Relaxed structures from a DFT study of a vacancy of O in BeO (P63mc)

They can include metastable forms, forms that only their symmetry keeps from distorting, and reference structures, such as a clean host or a free molecule. Many lattices were held, and may come from another functional. Learned potentials proposed many of the starting structures, and made any amorphous part.

A supercell with the defect (112 Be and 111 O atoms, charge +2), relaxed in r2SCAN:
223
Lattice="-1.3454 -11.6513 4.3706 -9.4176 -6.9908 -4.3706 9.4176 2.3303 -8.7411" pbc="T T T"
O 0 -7.766 -11.461
O -1.345 -5.437 -11.461
O 1.35 -5.434 -11.459
O 2.686 -3.104 -11.471
Be -0.004 -6.215 -10.926
Be 1.337 -3.889 -10.941
O -1.347 -13.204 -9.274
O -0.005 -10.873 -9.277
O -1.347 -8.542 -9.278
O 1.337 -8.55 -9.279
O -2.691 -6.215 -9.273
O 0.007 -6.209 -9.274
O 2.697 -6.209 -9.276
O 1.354 -3.881 -9.276
O 5.38 -1.56 -9.275
Be -1.358 -14.755 -8.742
Be -0.009 -12.418 -8.742
Be -1.345 -10.093 -8.736
Be 1.34 -10.106 -8.741
Be -2.688 -7.766 -8.737
Be -0.006 -7.769 -8.738
Be 2.664 -7.824 -8.738
Be -4.037 -5.436 -8.737
Be -1.349 -5.441 -8.74
Be 1.334 -5.444 -8.724
Be 6.763 -0.725 -8.737
Be 4.036 -5.827 -8.61
Be 2.353 -2.911 -8.608
Be 5.719 -2.911 -8.609
O -1.343 -14.76 -7.088
O -2.689 -12.429 -7.089
O 0.003 -12.43 -7.087
O 2.691 -12.433 -7.088
O -4.037 -10.1 -7.095
O -1.346 -10.098 -7.091
O 1.346 -10.099 -7.091
O 4.035 -10.098 -7.09
O -5.382 -7.763 -7.074
O -2.689 -7.769 -7.091
O 0 -7.768 -7.091
O 2.69 -7.765 -7.096
O 5.381 -7.765 -7.095
O -4.04 -5.44 -7.075
O -1.344 -5.437 -7.092
O 1.345 -5.438 -7.087
O 4.036 -5.439 -7.11
O 6.728 -5.437 -7.086
O 0.003 -3.109 -7.095
O 2.689 -3.105 -7.108
O 5.383 -3.105 -7.108
O 8.07 -3.107 -7.095
O 4.036 -0.775 -7.084
O 6.723 -0.777 -7.094
Be -2.698 -15.536 -6.56
Be -4.038 -13.205 -6.555
Be -1.349 -13.203 -6.56
Be 1.347 -13.194 -6.57
Be -5.381 -10.877 -6.555
Be -2.69 -10.876 -6.556
Be -0.002 -10.869 -6.56
Be 2.69 -10.87 -6.555
Be -4.028 -8.551 -6.565
Be -1.345 -8.546 -6.555
Be 1.338 -8.55 -6.551
Be -5.381 -6.213 -6.564
Be -2.684 -6.218 -6.565
Be -0.01 -6.222 -6.551
Be -1.354 -3.886 -6.553
Be 4.036 -3.884 -6.561
Be 4.035 -8.551 -6.549
Be 2.661 -6.228 -6.527
Be 5.412 -6.227 -6.527
Be 1.319 -3.904 -6.527
Be 6.753 -3.903 -6.527
Be 2.695 -1.52 -6.525
Be 5.377 -1.52 -6.525
Be 8.078 -1.549 -6.55
Be 6.726 0.787 -6.55
O -5.384 -15.538 -4.901
O -2.699 -15.538 -4.908
O -6.724 -13.205 -4.906
O -4.036 -13.206 -4.905
O -1.342 -13.206 -4.901
O 1.347 -13.212 -4.904
O -5.381 -10.875 -4.904
O -2.689 -10.876 -4.905
O -0.001 -10.865 -4.907
O 2.691 -10.882 -4.902
O 5.382 -10.865 -4.907
O -6.734 -8.553 -4.911
O -4.03 -8.553 -4.912
O -1.345 -8.542 -4.905
O 1.348 -8.544 -4.905
O 4.034 -8.543 -4.906
O 6.724 -8.541 -4.906
O -2.68 -6.214 -4.911
O 0.003 -6.214 -4.904
O 2.692 -6.213 -4.905
O 5.381 -6.213 -4.905
O -1.343 -3.882 -4.904
O 1.347 -3.884 -4.905
O 4.036 -3.884 -4.929
O 6.725 -3.883 -4.905
O 2.693 -1.553 -4.9
O 5.379 -1.553 -4.901
O -5.382 -6.214 -4.829
Be -6.728 -14.757 -4.372
Be -4.048 -14.757 -4.371
Be -1.408 -14.753 -4.367
Be -5.381 -12.43 -4.371
Be -2.701 -12.425 -4.37
Be -0.036 -12.376 -4.366
Be 2.691 -12.414 -4.352
Be -6.73 -10.112 -4.373
Be -4.033 -10.11 -4.373
Be -1.35 -10.089 -4.37
Be 1.348 -10.09 -4.366
Be 4.034 -10.091 -4.366
Be 6.731 -10.089 -4.369
Be -8.079 -7.772 -4.377
Be -5.382 -7.834 -4.426
Be -2.683 -7.771 -4.377
Be 0.002 -7.769 -4.368
Be 2.69 -7.77 -4.362
Be 5.377 -7.77 -4.364
Be -3.979 -5.403 -4.426
Be -1.332 -5.435 -4.371
Be 1.345 -5.44 -4.361
Be 4.036 -5.438 -4.365
Be 6.728 -5.438 -4.361
Be 0 -3.105 -4.365
Be 2.691 -3.109 -4.366
Be 5.381 -3.109 -4.366
Be 4.036 -0.771 -4.358
Be -5.381 -6.214 -2.785
O -8.068 -17.091 -2.704
O -6.727 -14.755 -2.721
O -4.035 -14.757 -2.722
O -8.072 -12.428 -2.721
O -5.381 -12.426 -2.719
O -2.689 -12.428 -2.721
O 0.004 -12.428 -2.722
O -6.727 -10.094 -2.717
O -4.036 -10.094 -2.717
O -1.345 -10.096 -2.719
O 1.347 -10.097 -2.717
O 4.036 -10.097 -2.718
O -5.381 -7.774 -2.731
O -2.695 -7.764 -2.718
O -0.001 -7.768 -2.719
O 2.691 -7.767 -2.718
O 5.38 -7.767 -2.72
O -4.031 -5.434 -2.73
O -1.348 -5.439 -2.717
O 1.346 -5.438 -2.72
O 4.037 -5.435 -2.723
O -2.693 -3.108 -2.717
O -0.001 -3.108 -2.718
O 2.692 -3.11 -2.725
O 1.343 -0.779 -2.721
Be -8.071 -15.526 -2.196
Be -5.381 -15.525 -2.196
Be -9.409 -13.207 -2.183
Be -6.725 -13.203 -2.188
Be -4.036 -13.203 -2.187
Be -1.351 -13.201 -2.179
Be -8.076 -10.879 -2.191
Be -5.381 -10.879 -2.192
Be -2.686 -10.877 -2.191
Be 0.001 -10.863 -2.179
Be 2.691 -10.859 -2.176
Be -6.736 -8.549 -2.201
Be -4.026 -8.549 -2.201
Be -1.34 -8.545 -2.186
Be 1.347 -8.542 -2.182
Be 4.034 -8.542 -2.181
Be -2.682 -6.22 -2.2
Be 0.007 -6.217 -2.19
Be 2.693 -6.214 -2.184
Be -4.037 -3.873 -2.2
Be -1.342 -3.882 -2.19
Be 1.346 -3.887 -2.186
Be -0.001 -1.556 -2.186
Be 2.683 -1.561 -2.195
O -9.429 -17.866 -0.54
O -8.076 -15.525 -0.54
O -5.377 -15.524 -0.54
O -6.728 -13.203 -0.533
O -4.034 -13.202 -0.534
O -1.342 -13.207 -0.536
O -5.382 -10.872 -0.531
O -2.683 -10.88 -0.538
O 0.002 -10.873 -0.532
O 2.691 -10.875 -0.527
O -4.042 -8.539 -0.535
O -1.354 -8.54 -0.533
O 1.344 -8.547 -0.531
O -2.698 -6.21 -0.534
O 0.008 -6.218 -0.537
O -1.347 -3.884 -0.53
O 1.344 -3.886 -0.534
O -0.001 -1.553 -0.533
Be -8.13 -17.055 -0.055
Be -6.727 -14.749 -0.007
Be -4.027 -14.748 -0.002
Be -5.381 -12.438 0.001
Be -2.684 -12.436 0
Be -0.004 -12.426 0.004
Be -4.01 -10.155 0.003
Be -1.339 -10.098 0.001
Be 1.347 -10.096 0.004
Be -2.679 -7.774 0.017
Be 0.005 -7.772 0
Be -1.282 -5.431 0.003
Be 1.358 -5.44 -0.001
Be 0.01 -3.102 0.001
O -2.69 -12.428 1.65
O -1.346 -10.097 1.649
O -0.001 -7.767 1.649
Be -4.035 -13.2 2.18
Be -2.685 -10.88 2.188
Be -0.007 -10.88 2.176
Be -1.334 -8.55 2.189
